Relaxed surfaces of Hf2Ti3C4 (C2/m)

Miller indices refer to the conventional cell with roughly a = 10.3 Å, b = 3.2 Å, c = 7.7 Å, beta = 118.1°. A slab's termination, or an adsorbate's site, needn't be the most stable one. Unless it was free, the lattice is the bulk crystal's, which may come from another functional.

A (31-2) slab (16 C, 8 Hf and 12 Ti atoms), relaxed in r2SCAN:
36
Lattice="6.9946 0 0 -0.0561 7.1352 0 0 0 21.7438" pbc="T T F"
Hf 1.302 2.79 7.433
C 6.247 2.103 7.488
C 0.671 5.013 7.513
C 4.782 6.448 7.529
C 2.092 0.693 7.564
Hf 5.592 4.357 7.569
Ti 4.185 1.222 7.674
Ti 2.648 5.849 7.708
Ti 6.917 7.117 7.718
C 4.116 1.397 9.75
Hf 6.21 2.107 9.698
Ti 2.071 0.588 9.8
Hf 3.458 3.614 9.787
C 5.546 4.308 9.753
Ti 0.573 5.118 9.789
C 2.673 5.737 9.767
Ti 4.811 6.414 9.801
C 6.912 7.117 9.784
Ti 5.472 4.409 11.943
Ti 2.676 5.719 11.943
C 1.997 0.689 11.99
Hf 4.085 1.383 11.956
Hf 1.333 2.89 12.045
C 3.427 3.6 11.994
C 0.575 5.015 11.96
C 4.814 6.395 11.977
Ti 6.914 7.014 11.954
Ti 0.57 5.015 14.026
Ti 4.839 6.283 14.036
Ti 3.358 3.775 14.07
Hf 1.951 0.64 14.175
C 5.452 4.304 14.179
C 2.705 5.684 14.214
C 6.816 7.12 14.231
Hf 6.241 2.207 14.311
C 1.296 2.894 14.256

A (31-2) slab with F added as an adsorbate (16 C, 1 F, 8 Hf and 12 Ti atoms), relaxed in r2SCAN with the first 18 atoms held:
37
Lattice="6.9946 0 0 -0.0561 7.1352 0 0 0 21.7438" pbc="T T F"
C 6.247 2.103 6.238
Hf 1.302 2.79 6.183
C 2.092 0.693 6.314
Hf 5.592 4.357 6.319
C 0.671 5.013 6.263
C 4.782 6.448 6.279
Ti 4.185 1.222 6.424
Ti 2.648 5.849 6.458
Ti 6.917 7.117 6.468
Hf 6.21 2.107 8.448
C 4.116 1.397 8.5
Hf 3.458 3.614 8.537
C 5.546 4.308 8.503
Ti 0.573 5.118 8.539
C 2.673 5.737 8.517
C 6.912 7.117 8.534
Ti 2.071 0.588 8.55
Ti 4.811 6.414 8.551
C 2.008 0.696 10.743
Hf 4.101 1.392 10.717
C 3.412 3.598 10.746
Ti 5.481 4.405 10.691
C 0.574 5.014 10.71
Ti 2.684 5.721 10.688
C 4.816 6.395 10.724
Ti 6.913 7.021 10.702
Hf 1.32 2.883 10.822
Ti 3.354 3.783 12.83
Ti 0.577 5.029 12.776
Ti 4.852 6.278 12.777
Hf 1.953 0.643 12.932
C 5.457 4.311 12.884
C 6.839 7.106 12.936
C 1.324 2.898 12.997
C 2.708 5.687 12.951
Hf 6.228 2.213 13.361
F 5.856 2.09 15.228
